Relaxed structures from a DFT study of a Si dangling bond (backed by three N) near the interface of Si3N4 on the polar faces of GaN

They can include metastable forms and reference structures, such as a clean host or a free molecule. Learned potentials proposed many of the starting structures, and made any amorphous part.

A reaction's end (Ga75H22N146OSi50, net moment 1 μB), relaxed in r2SCAN:
294
Lattice="11.4786 0 0 -0.4415 11.4701 0 -0.2932 -0.2245 23.9293" pbc="T T T"
H 7.297 10.251 0.025
N 10.174 1.233 0.432
N 0.054 6.638 0.536
N 9.193 4.411 0.681
N 1.698 0.435 0.824
N 7.002 1.961 0.775
N 3.849 2.717 0.83
N 0.776 3.574 0.832
N 6.153 4.953 0.782
N 3.088 5.788 0.833
N 2.181 8.864 0.836
N 10.553 9.638 0.787
N 4.309 11.095 0.775
N 8.311 7.356 0.941
N 5.28 8.095 0.941
N 7.435 10.397 1.013
Ga 8.744 2.493 1.265
Ga 9.249 10.976 1.331
Ga 6.546 0.269 1.445
Ga 0.416 1.679 1.362
Ga 5.704 3.15 1.435
Ga 10.963 4.878 1.429
Ga 4.774 6.267 1.438
Ga 1.808 7.034 1.371
Ga 10.148 7.844 1.361
Ga 0.853 10.189 1.397
Ga 3.377 0.905 1.463
Ga 2.602 4.101 1.464
Ga 7.863 5.56 1.484
Ga 3.926 9.348 1.512
Ga 7.015 8.618 1.599
N 0.368 1.744 3.333
N 8.802 2.508 3.271
N 10.977 4.834 3.343
N 1.708 7.091 3.349
N 10.118 7.85 3.315
N 9.232 10.942 3.303
N 6.544 0.198 3.396
N 3.482 0.952 3.405
N 5.664 3.257 3.379
N 2.582 4.01 3.401
N 7.885 5.551 3.393
N 4.826 6.315 3.396
N 3.918 9.37 3.424
N 0.826 10.128 3.364
N 7.017 8.617 3.491
Ga 1.69 0.454 3.999
Ga 10.103 1.242 3.997
Ga 7.024 1.993 3.976
Ga 3.907 2.738 4.037
Ga 0.815 3.512 4.002
Ga 9.222 4.267 3.995
Ga 6.113 5.028 4.035
Ga 3.034 5.809 4
Ga -0.039 6.604 4.021
Ga 8.367 7.337 4.036
Ga 2.13 8.866 4.03
Ga 10.541 9.651 3.986
Ga 7.469 10.435 4.023
Ga 5.238 8.087 4.072
Ga 4.355 11.164 4.064
N 7.016 1.989 5.941
N 9.224 4.276 5.943
N 10.539 9.65 5.944
N 1.697 0.461 5.966
N 10.103 1.228 5.959
N 3.909 2.747 5.984
N 0.82 3.513 5.957
N 6.123 5.034 5.973
N 3.03 5.807 5.957
N -0.055 6.585 5.965
N 8.354 7.345 5.971
N 5.234 8.098 6.002
N 2.138 8.878 5.976
N 7.463 10.419 5.971
N 4.351 11.165 6.006
Ga 6.568 0.212 6.61
Ga 3.453 0.969 6.629
Ga 0.388 1.735 6.63
Ga 8.773 2.494 6.594
Ga 5.681 3.245 6.601
Ga 2.584 4.026 6.609
Ga 10.99 4.791 6.597
Ga 7.894 5.554 6.574
Ga 4.792 6.303 6.609
Ga 1.719 7.089 6.601
Ga 10.114 7.88 6.608
Ga 7.013 8.628 6.584
Ga 3.902 9.375 6.618
Ga 0.818 10.156 6.629
Ga 9.227 10.916 6.616
N 8.765 2.5 8.548
N 7.887 5.569 8.511
N 1.722 7.093 8.543
N 7.003 8.63 8.528
N 6.553 0.198 8.571
N 3.452 0.973 8.586
N 0.396 1.732 8.607
N 5.673 3.24 8.553
N 2.583 4.023 8.569
N 10.999 4.795 8.551
N 4.793 6.293 8.555
N 10.116 7.908 8.558
N 3.898 9.361 8.559
N 0.826 10.157 8.604
N 9.223 10.914 8.577
Ga 9.211 4.303 9.132
Ga -0.049 6.605 9.142
Ga 8.342 7.359 9.124
Ga 5.241 8.087 9.143
Ga 10.094 1.231 9.2
Ga 7 1.982 9.194
Ga 3.904 2.756 9.22
Ga 0.837 3.518 9.246
Ga 6.135 5.022 9.158
Ga 3.018 5.805 9.201
Ga 2.139 8.863 9.226
Ga 7.453 10.4 9.188
Ga 4.324 11.146 9.176
Ga 1.714 0.451 9.293
Ga 10.554 9.683 9.285
N 8.35 7.381 11.043
N 10.07 1.246 11.144
N 9.201 4.342 11.06
N 6.146 4.992 11.11
N 3.007 5.805 11.149
N -0.057 6.638 11.065
N 5.251 8.052 11.083
N 4.281 11.098 11.118
N 6.998 1.96 11.166
N 3.904 2.764 11.183
N 0.829 3.531 11.248
N 2.15 8.835 11.187
N 7.439 10.394 11.158
N 1.733 0.441 11.297
N 10.564 9.747 11.324
Ga 6.488 0.15 11.709
Ga 8.778 2.564 11.7
Ga 10.962 4.871 11.651
Ga 7.874 5.626 11.71
Ga 4.8 6.255 11.698
Ga 10.097 7.905 11.73
Ga 7.004 8.592 11.702
Ga 3.936 9.285 11.747
Ga 3.513 0.975 11.848
Ga 5.681 3.229 11.775
Ga 1.677 7.053 11.815
Ga 0.352 1.719 11.862
Ga 2.602 4.057 11.917
Ga 9.135 11 11.865
Ga 0.932 10.109 12.008
H 0.19 1.538 13.402
N 6.091 -0.058 13.535
H 3.934 1.179 13.483
N 8.94 2.949 13.558
N 10.787 5.201 13.591
N 8.076 5.775 13.634
N 5.003 6.099 13.6
N 9.994 7.821 13.633
N 6.981 8.279 13.597
N 1.396 7.125 13.745
N 4.056 8.673 13.749
N 2.944 4.263 13.796
N 9.007 -0.002 13.947
N 5.575 3.146 13.852
H -0.019 4.535 14.001
N 1.573 9.816 13.963
H 6.544 3.377 14.099
Si 9.143 4.57 14.077
Si 8.398 7.415 14.139
H 4.266 9.615 14.117
Si 5.492 7.603 14.184
Si 4.555 4.637 14.337
Si -0.225 6.835 14.261
H 0.422 2.651 14.44
Si 5.509 1.294 14.502
Si 2.38 8.335 14.472
H 9.305 10.966 14.485
Si 6.939 11.176 14.614
Si 8.798 1.709 14.711
N 0.536 3.381 15.153
Si 0.886 10.591 15.247
N 7.204 1.369 15.252
Si 2.161 3.886 15.252
N 1.501 0.799 15.499
N 9.191 4.328 15.75
N 10.661 10.63 15.678
N 3.352 2.72 15.845
N 4.623 0.425 15.897
N 10.065 1.828 15.922
N 5.693 7.633 15.904
N 8.464 7.851 15.854
N 6.578 10.166 15.926
N -0.403 6.781 16.021
N 4.705 4.814 16.075
Si 10.597 3.449 16.165
N 2.791 8.038 16.165
Si -0.124 0.797 16.269
Si 3.001 1.158 16.276
H 9.061 5.137 16.34
N 1.936 5.243 16.382
Si 7.034 8.584 16.419
Si 9.794 7.584 16.894
Si 4.362 7.92 16.875
N 1.287 10.03 16.896
Si 5.251 10.852 16.895
H 6.388 2.028 17.029
Si 4.526 3.324 16.965
Si 0.492 5.745 17.143
Si 3.436 5.375 17.167
Si -0.365 10.193 17.294
N 4.251 9.557 17.532
N 11.06 4.207 17.607
Si 2.507 9.161 17.593
N 5.683 2.34 17.706
H 6.757 6.024 17.845
N 2.576 1.342 17.926
N 10.303 8.907 17.941
N -0.152 0.308 17.998
N 9.359 6.443 18.104
N 4.048 6.682 18.063
N 7.123 8.756 18.147
N 6.848 0.107 18.155
N 3.485 3.997 18.185
H 2.023 0.607 18.338
H 8.805 2.116 18.532
N 0.585 6.732 18.591
Si 7.905 5.923 18.751
Si 2.657 2.727 18.922
Si 7.385 10.375 18.865
Si 10.082 3.865 19.045
Si 5.901 1.248 19.123
N 9.638 2.194 19.114
N 8.352 4.396 19.335
N 2.1 8.842 19.327
Si 10.373 0.683 19.419
Si 10.549 6.5 19.382
N 8.979 10.675 19.501
Si 10.102 9.301 19.633
Si 6.465 8.189 19.662
Si 4.257 6.25 19.753
N 4.955 -0.075 19.928
Si 1.596 7.264 19.929
N 1.281 3.024 19.951
N 3.8 2.306 20.113
N 5.446 4.883 20.096
N 10.909 4.967 20.081
N 4.889 7.91 20.222
N 2.568 5.861 20.267
N 7.441 6.849 20.302
N 9.836 7.773 20.294
N 6.641 9.771 20.303
N 6.386 2.42 20.365
Si 7.149 3.927 20.435
N 2.136 0.313 20.504
Si 1.112 4.643 20.61
N -0.036 9.873 20.597
Si 1.712 10.058 20.576
Si 4.893 3.371 20.733
Si 3.768 0.744 20.786
H 6.725 6.327 20.827
Si 4.759 9.752 20.794
N 10.987 0.934 21.126
Si 1.125 1.594 21.052
H -0.397 10.684 21.12
N 0.684 7.358 21.531
Si 8.754 7.421 21.55
H 0.165 8.238 21.508
N 3.131 9.863 21.669
Si 7.247 10.129 21.914
N 8.353 0.306 22.142
N 7.373 4.293 22.157
N 0.778 4.831 22.314
N 8.21 8.79 22.324
N 4.53 3.635 22.396
N 9.552 6.041 22.372
H 4.596 6.439 22.416
N 5.52 10.148 22.383
H 7.567 0.838 22.54
N 4.081 0.935 22.457
Si 9.812 1.255 22.513
N 1.684 2.307 22.523
N 10.13 3.04 22.509
O 5.528 6.237 22.56
Si -0.142 6.243 22.666
Si 8.984 4.391 22.85
Si 3.433 2.398 23.045
Si 0.39 3.353 23.047
Si 5.809 4.659 22.986
Si 4.046 10.826 22.965
H 1.947 8.649 23.744
H 10.202 9.412 23.695
H 7.93 7.269 23.863
H 5.072 7.917 23.856

A reaction's end (Ga75H22N146OSi50, net moment 1 μB), relaxed in r2SCAN:
294
Lattice="11.4786 0 0 -0.4415 11.4701 0 -0.2932 -0.2245 23.9293" pbc="T T T"
H 7.264 10.265 0.021
N 10.17 1.23 0.449
N 0.042 6.627 0.543
N 9.194 4.401 0.685
N 1.692 0.431 0.836
N 7.001 1.957 0.802
N 3.849 2.713 0.836
N 0.777 3.568 0.838
N 6.148 4.95 0.786
N 2.171 8.857 0.833
N 10.545 9.633 0.784
N 4.31 11.089 0.775
N 3.068 5.773 0.863
N 8.311 7.348 0.941
N 5.262 8.082 0.935
N 7.426 10.391 1.01
Ga 8.745 2.494 1.255
Ga 10.139 7.838 1.349
Ga 9.237 10.968 1.319
Ga 6.539 0.262 1.443
Ga 3.38 0.9 1.447
Ga 0.412 1.678 1.361
Ga 5.698 3.155 1.425
Ga 10.96 4.871 1.421
Ga 4.765 6.257 1.418
Ga 1.796 7.027 1.366
Ga 0.846 10.182 1.385
Ga 2.597 4.084 1.468
Ga 7.857 5.554 1.474
Ga 3.921 9.34 1.497
Ga 7.002 8.604 1.57
N 0.362 1.74 3.337
N 8.802 2.502 3.273
N 10.974 4.83 3.341
N 10.112 7.844 3.312
N 9.225 10.936 3.299
N 6.539 0.191 3.399
N 3.479 0.946 3.401
N 5.659 3.252 3.38
N 2.577 3.999 3.41
N 7.882 5.544 3.392
N 4.82 6.308 3.392
N 1.699 7.087 3.352
N 3.912 9.364 3.417
N 0.819 10.122 3.36
N 7.01 8.609 3.474
Ga 1.688 0.448 3.987
Ga 10.098 1.234 3.992
Ga 7.019 1.989 3.963
Ga 3.905 2.729 4.032
Ga 0.809 3.507 3.999
Ga 9.218 4.263 3.988
Ga 6.107 5.024 4.027
Ga 3.03 5.804 3.987
Ga -0.045 6.6 4.017
Ga 8.358 7.332 4.022
Ga 2.125 8.861 4.022
Ga 10.536 9.645 3.976
Ga 7.461 10.424 4.009
Ga 5.232 8.079 4.058
Ga 4.349 11.156 4.056
N 7.011 1.984 5.934
N 9.219 4.272 5.938
N 10.532 9.646 5.937
N 1.691 0.456 5.961
N 10.097 1.222 5.957
N 3.904 2.741 5.982
N 0.813 3.509 5.955
N 6.118 5.03 5.968
N 3.024 5.803 5.951
N -0.063 6.581 5.964
N 8.347 7.342 5.963
N 5.228 8.094 5.993
N 2.131 8.874 5.971
N 7.457 10.413 5.961
N 4.345 11.159 6.001
Ga 6.562 0.207 6.601
Ga 3.448 0.964 6.624
Ga 0.383 1.73 6.625
Ga 8.767 2.49 6.588
Ga 5.676 3.241 6.595
Ga 2.579 4.022 6.603
Ga 10.984 4.787 6.593
Ga 7.887 5.551 6.566
Ga 4.786 6.298 6.602
Ga 1.715 7.084 6.596
Ga 10.107 7.877 6.603
Ga 7.006 8.623 6.577
Ga 3.897 9.37 6.612
Ga 0.811 10.15 6.621
Ga 9.219 10.91 6.61
N 8.76 2.496 8.54
N 5.667 3.237 8.546
N 10.994 4.79 8.545
N 7.88 5.566 8.503
N 4.788 6.289 8.549
N 1.719 7.089 8.538
N 6.996 8.627 8.521
N 6.548 0.195 8.563
N 3.446 0.968 8.58
N 0.391 1.728 8.599
N 2.578 4.019 8.562
N 10.111 7.905 8.553
N 3.892 9.357 8.552
N 0.818 10.149 8.594
N 9.216 10.909 8.571
Ga 9.206 4.301 9.128
Ga -0.052 6.601 9.14
Ga 8.335 7.355 9.12
Ga 5.233 8.083 9.142
Ga 10.088 1.227 9.196
Ga 6.993 1.98 9.189
Ga 3.898 2.751 9.221
Ga 0.835 3.514 9.244
Ga 6.128 5.018 9.159
Ga 3.014 5.801 9.203
Ga 2.135 8.859 9.225
Ga 7.444 10.397 9.187
Ga 4.317 11.141 9.176
Ga 1.708 0.443 9.287
Ga 10.547 9.681 9.284
N 8.342 7.38 11.035
N 10.063 1.243 11.135
N 9.197 4.342 11.051
N 6.139 4.988 11.11
N 3.004 5.803 11.15
N -0.059 6.636 11.059
N 5.242 8.048 11.079
N 4.274 11.095 11.112
N 6.991 1.964 11.157
N 3.895 2.76 11.177
N 0.827 3.528 11.242
N 2.145 8.833 11.183
N 7.428 10.395 11.156
N 1.718 0.43 11.271
N 10.555 9.745 11.317
Ga 6.474 0.158 11.709
Ga 8.773 2.565 11.694
Ga 10.959 4.869 11.652
Ga 7.869 5.625 11.712
Ga 4.796 6.254 11.711
Ga 10.091 7.899 11.727
Ga 6.994 8.589 11.704
Ga 5.667 3.222 11.78
Ga 1.674 7.051 11.821
Ga 3.931 9.284 11.755
Ga 3.49 0.967 11.865
Ga 0.349 1.713 11.855
Ga 2.601 4.055 11.93
Ga 9.126 11 11.866
Ga 0.928 10.104 12.012
H 3.775 1.127 13.448
H 0.205 1.523 13.393
N 6.094 -0.006 13.538
N 8.945 2.949 13.545
N 10.788 5.2 13.584
N 8.078 5.777 13.628
N 5.008 6.102 13.609
N 9.993 7.821 13.623
N 6.975 8.28 13.594
N 1.397 7.123 13.745
N 2.941 4.281 13.807
N 4.056 8.678 13.751
N 9.02 -0.01 13.928
N 5.57 3.139 13.871
H -0.019 4.536 14.002
N 1.568 9.81 13.962
H 6.541 3.387 14.097
Si 9.143 4.571 14.074
Si 8.396 7.42 14.141
H 4.257 9.616 14.132
Si 5.491 7.608 14.205
Si -0.227 6.836 14.262
H 0.443 2.661 14.447
Si 4.545 4.653 14.367
Si 2.382 8.329 14.488
H 9.316 10.962 14.478
Si 5.584 1.326 14.564
Si 6.951 11.174 14.606
Si 8.828 1.71 14.703
N 0.544 3.396 15.153
N 7.247 1.371 15.267
Si 2.167 3.905 15.276
Si 0.894 10.594 15.252
N 1.519 0.802 15.506
N 9.187 4.32 15.74
N 10.668 10.641 15.677
N 3.359 2.733 15.848
N 8.466 7.867 15.843
N 4.648 0.45 15.897
N 10.088 1.827 15.904
N 5.692 7.641 15.92
N 6.574 10.169 15.908
N -0.408 6.781 16.011
N 4.69 4.837 16.101
Si 10.599 3.452 16.162
N 2.803 8.025 16.179
Si -0.104 0.803 16.277
Si 3.018 1.171 16.282
H 9.028 5.109 16.353
N 1.939 5.245 16.417
Si 7.038 8.594 16.429
Si 9.789 7.585 16.895
Si 4.374 7.907 16.924
N 1.288 10.021 16.894
Si 5.264 10.856 16.905
H 6.41 2.055 17.042
Si 4.526 3.338 16.982
Si 0.475 5.74 17.143
Si 3.432 5.387 17.236
Si -0.364 10.196 17.297
N 4.246 9.57 17.529
N 11.045 4.204 17.604
Si 2.509 9.157 17.599
N 5.69 2.354 17.706
N 2.606 1.337 17.936
H 6.75 6.073 17.858
N 10.302 8.913 17.939
N -0.136 0.319 18
N 6.867 0.123 18.147
N 9.343 6.437 18.08
N 4.044 6.692 18.142
N 7.129 8.794 18.135
N 3.486 3.98 18.203
H 2.06 0.593 18.343
H 8.735 2.091 18.628
N 0.543 6.744 18.574
Si 7.876 5.985 18.798
Si 2.65 2.721 18.944
Si 7.404 10.387 18.861
Si 10.014 3.871 19.022
Si 5.927 1.262 19.124
N 9.622 2.19 19.117
N 8.315 4.408 19.296
N 2.089 8.83 19.333
Si 10.38 0.688 19.423
Si 10.508 6.495 19.359
N 9.004 10.68 19.498
Si 10.12 9.296 19.644
Si 6.541 8.179 19.687
N 4.974 -0.047 19.928
N 1.236 2.992 19.939
Si 4.284 6.31 19.905
Si 1.529 7.27 19.921
N 5.464 4.883 20.136
N 10.85 4.958 20.065
N 2.406 5.773 20.122
N 3.755 2.33 20.175
N 4.931 8.007 20.199
N 7.483 6.88 20.264
N 9.894 7.768 20.313
N 6.677 9.801 20.303
N 6.378 2.442 20.353
Si 7.118 3.986 20.422
N 2.148 0.31 20.513
Si 1.02 4.606 20.581
N -0.019 9.879 20.606
Si 1.729 10.057 20.587
Si 3.778 0.749 20.798
Si 4.892 3.373 20.751
Si 4.807 9.766 20.782
N 10.995 0.927 21.143
Si 1.133 1.587 21.059
H -0.382 10.691 21.123
H 3.78 6.264 21.43
Si 8.702 7.391 21.483
N 0.703 7.366 21.566
H 0.184 8.246 21.551
N 3.159 9.881 21.664
H 6.009 6.584 21.809
Si 7.279 10.124 21.91
N 8.373 0.309 22.148
N 7.403 4.217 22.16
N 0.754 4.823 22.3
N 8.23 8.779 22.314
N 4.556 3.656 22.42
N 9.542 6.031 22.369
N 5.55 10.168 22.387
H 7.573 0.846 22.506
N 4.096 0.943 22.472
Si 9.816 1.259 22.508
N 1.695 2.309 22.53
N 10.146 3.027 22.527
Si -0.166 6.235 22.654
O 5.761 6.296 22.698
Si 8.991 4.38 22.835
Si 3.452 2.415 23.041
Si 0.397 3.348 23.048
Si 5.867 4.677 22.975
Si 4.068 10.828 22.954
H 1.942 8.632 23.741
H 10.174 9.395 23.692
H 5.03 7.84 23.845
H 7.934 7.242 23.86

A reaction's end (Ga75H22N146OSi50, net moment 1 μB), relaxed in r2SCAN:
294
Lattice="11.4786 0 0 -0.4415 11.4701 0 -0.2932 -0.2245 23.9293" pbc="T T T"
H 5.336 8.066 0.002
H 7.237 10.27 0.014
N 10.158 1.228 0.434
N 0.035 6.627 0.549
N 9.181 4.406 0.685
N 1.684 0.427 0.845
N 6.989 1.957 0.799
N 3.832 2.701 0.844
N 0.76 3.563 0.838
N 6.125 4.984 0.773
N 2.157 8.856 0.849
N 10.535 9.63 0.791
N 4.302 11.081 0.779
N 3.055 5.77 0.881
N 8.322 7.344 0.979
N 5.229 8.088 1.021
N 7.413 10.383 1.003
Ga 8.733 2.497 1.247
Ga 9.225 10.966 1.314
Ga 6.53 0.261 1.446
Ga 0.4 1.675 1.358
Ga 5.688 3.167 1.407
Ga 10.948 4.871 1.422
Ga 4.746 6.256 1.448
Ga 1.786 7.025 1.379
Ga 10.148 7.836 1.376
Ga 0.834 10.181 1.396
Ga 3.371 0.892 1.462
Ga 2.581 4.078 1.472
Ga 7.837 5.545 1.48
Ga 3.896 9.347 1.531
Ga 6.992 8.6 1.593
N 0.353 1.738 3.336
N 8.795 2.501 3.268
N 10.965 4.83 3.343
N 10.111 7.845 3.332
N 9.216 10.935 3.296
N 6.531 0.189 3.402
N 3.472 0.943 3.411
N 5.651 3.253 3.372
N 2.566 3.996 3.414
N 7.872 5.541 3.4
N 4.809 6.303 3.418
N 1.692 7.087 3.364
N 3.898 9.37 3.447
N 0.81 10.122 3.369
N 7.009 8.608 3.493
Ga 1.679 0.448 3.992
Ga 10.089 1.233 3.99
Ga 7.011 1.99 3.958
Ga 3.899 2.73 4.032
Ga 0.8 3.504 4
Ga 9.21 4.261 3.989
Ga 6.099 5.019 4.035
Ga 3.019 5.799 3.997
Ga -0.05 6.596 4.028
Ga 8.354 7.327 4.032
Ga 2.113 8.86 4.038
Ga 10.527 9.647 3.985
Ga 7.455 10.425 4.016
Ga 5.224 8.079 4.066
Ga 4.343 11.159 4.07
N 7.007 1.984 5.932
N 9.216 4.27 5.939
N 10.526 9.647 5.943
N 1.686 0.455 5.965
N 10.092 1.221 5.956
N 3.9 2.74 5.983
N 0.807 3.506 5.957
N 6.115 5.026 5.975
N 3.017 5.801 5.96
N -0.067 6.578 5.972
N 8.344 7.339 5.971
N 5.224 8.093 6.002
N 2.124 8.873 5.984
N 7.453 10.414 5.967
N 4.342 11.161 6.011
Ga 6.56 0.208 6.605
Ga 3.443 0.964 6.627
Ga 0.378 1.729 6.626
Ga 8.762 2.489 6.587
Ga 5.672 3.238 6.596
Ga 2.574 4.019 6.604
Ga 10.979 4.784 6.596
Ga 7.884 5.548 6.57
Ga 4.782 6.296 6.604
Ga 1.71 7.082 6.602
Ga 10.103 7.876 6.607
Ga 7.003 8.622 6.58
Ga 3.893 9.369 6.616
Ga 0.806 10.151 6.628
Ga 9.215 10.911 6.615
N 8.759 2.495 8.54
N 5.667 3.234 8.547
N 10.993 4.788 8.547
N 7.881 5.563 8.506
N 1.717 7.087 8.542
N 6.997 8.626 8.524
N 6.548 0.194 8.566
N 3.444 0.966 8.581
N 0.389 1.726 8.6
N 2.577 4.016 8.563
N 4.788 6.287 8.551
N 10.111 7.904 8.556
N 3.892 9.356 8.555
N 0.816 10.15 8.598
N 9.215 10.909 8.574
Ga 9.206 4.299 9.13
Ga -0.054 6.599 9.141
Ga 8.335 7.353 9.121
Ga 5.234 8.082 9.14
Ga 10.086 1.227 9.198
Ga 6.994 1.978 9.19
Ga 3.897 2.749 9.218
Ga 0.833 3.512 9.244
Ga 6.129 5.015 9.156
Ga 3.013 5.798 9.199
Ga 2.134 8.859 9.224
Ga 7.444 10.396 9.188
Ga 4.317 11.141 9.176
Ga 1.707 0.443 9.288
Ga 10.546 9.68 9.286
N 8.347 7.377 11.036
N 10.065 1.243 11.137
N 9.2 4.34 11.053
N 6.143 4.985 11.107
N 3.006 5.801 11.143
N -0.057 6.634 11.059
N 5.247 8.048 11.076
N 4.277 11.094 11.112
N 6.995 1.961 11.157
N 3.897 2.757 11.173
N 0.828 3.526 11.241
N 2.147 8.833 11.18
N 7.432 10.394 11.156
N 1.72 0.43 11.273
N 10.556 9.744 11.318
Ga 6.478 0.155 11.709
Ga 8.775 2.565 11.697
Ga 10.962 4.867 11.652
Ga 7.872 5.622 11.713
Ga 4.798 6.252 11.699
Ga 10.094 7.898 11.728
Ga 7 8.588 11.699
Ga 3.933 9.283 11.747
Ga 5.67 3.219 11.772
Ga 1.678 7.05 11.813
Ga 3.494 0.966 11.864
Ga 0.351 1.712 11.856
Ga 2.604 4.052 11.919
Ga 9.129 11 11.867
Ga 0.931 10.104 12.008
H 3.788 1.129 13.447
H 0.203 1.52 13.393
N 6.1 -0.011 13.539
N 8.948 2.951 13.549
N 10.796 5.199 13.584
N 8.084 5.774 13.63
N 5.013 6.1 13.594
N 10.002 7.819 13.625
N 6.987 8.28 13.589
N 1.407 7.123 13.736
N 4.062 8.678 13.739
N 2.952 4.272 13.792
N 9.026 -0.007 13.928
N 5.579 3.134 13.859
H -0.013 4.534 14.001
N 1.572 9.812 13.954
H 6.551 3.38 14.083
Si 9.152 4.572 14.079
Si 8.406 7.417 14.14
H 4.268 9.616 14.119
Si 5.498 7.606 14.185
Si 4.558 4.646 14.346
Si -0.213 6.835 14.258
H 0.444 2.656 14.444
Si 2.388 8.333 14.475
H 9.323 10.964 14.477
Si 5.587 1.323 14.559
Si 6.958 11.175 14.606
Si 8.833 1.713 14.706
N 0.551 3.393 15.147
Si 0.899 10.595 15.244
N 7.251 1.371 15.266
Si 2.175 3.899 15.257
N 1.522 0.803 15.493
N 9.206 4.327 15.747
N 10.673 10.641 15.669
N 3.369 2.734 15.84
N 8.475 7.856 15.847
N 4.652 0.45 15.895
N 10.094 1.832 15.905
N 5.697 7.643 15.897
N 6.588 10.172 15.912
N -0.38 6.787 16.008
N 4.711 4.83 16.076
Si 10.614 3.455 16.169
N 2.807 8.038 16.164
Si -0.101 0.802 16.27
Si 3.019 1.172 16.271
H 9.051 5.118 16.357
N 1.955 5.25 16.384
Si 7.043 8.587 16.417
Si 9.812 7.582 16.888
Si 4.379 7.922 16.891
N 1.294 10.027 16.889
Si 5.271 10.861 16.906
H 6.426 2.06 17.049
Si 4.54 3.339 16.969
Si 0.507 5.747 17.143
Si 3.449 5.389 17.187
Si -0.359 10.197 17.289
N 4.255 9.569 17.527
N 11.08 4.203 17.609
Si 2.514 9.162 17.595
N 5.7 2.362 17.704
H 6.819 6.045 17.832
N 2.586 1.349 17.916
N 10.308 8.914 17.929
N -0.142 0.314 17.994
N 9.41 6.428 18.077
N 4.068 6.69 18.09
N 7.096 8.776 18.126
N 6.852 0.124 18.156
N 3.5 4 18.189
H 2.042 0.609 18.332
N 0.619 6.741 18.579
H 8.742 2.138 18.652
Si 7.94 5.985 18.785
Si 2.679 2.725 18.927
Si 7.378 10.37 18.853
Si 10.067 3.882 19.047
Si 5.907 1.281 19.137
N 9.647 2.203 19.113
N 8.361 4.423 19.334
N 2.116 8.842 19.33
Si 10.368 0.684 19.411
Si 10.583 6.502 19.358
N 8.983 10.67 19.493
Si 10.123 9.297 19.631
Si 6.521 8.132 19.673
Si 4.278 6.247 19.803
N 4.976 -0.071 19.934
Si 1.614 7.261 19.939
N 1.316 3.022 19.968
N 3.839 2.28 20.088
N 10.937 4.971 20.072
N 5.429 4.891 20.174
N 7.528 6.883 20.219
N 2.572 5.851 20.267
N 9.932 7.768 20.302
N 4.92 7.9 20.263
N 6.641 9.761 20.289
N 6.412 2.462 20.36
Si 7.128 4.025 20.445
N 2.146 0.312 20.501
Si 1.133 4.647 20.615
N -0.02 9.889 20.59
Si 1.727 10.056 20.578
Si 3.778 0.731 20.789
Si 4.903 3.346 20.761
Si 4.793 9.761 20.782
N 10.991 0.936 21.127
Si 1.133 1.591 21.052
H -0.379 10.703 21.106
Si 8.729 7.383 21.444
H 0.179 8.229 21.522
N 0.718 7.365 21.564
N 3.155 9.859 21.664
H 5.636 7.261 21.915
Si 7.281 10.161 21.872
N 8.362 0.334 22.116
N 7.362 4.294 22.173
N 0.78 4.827 22.323
N 8.243 8.805 22.264
N 4.506 3.568 22.413
N 9.548 6.043 22.364
N 5.553 10.177 22.377
N 4.061 0.91 22.469
H 7.559 0.873 22.462
Si 9.812 1.277 22.494
N 1.665 2.285 22.541
N 10.127 3.043 22.519
H 6.834 7.929 22.646
Si -0.153 6.239 22.656
O 6.161 7.191 22.737
Si 8.96 4.401 22.837
Si 5.735 4.73 22.936
Si 0.383 3.35 23.046
Si 4.058 10.81 22.958
Si 3.414 2.371 23.054
H 10.177 9.384 23.699
H 1.934 8.631 23.757
H 8.002 7.165 23.896
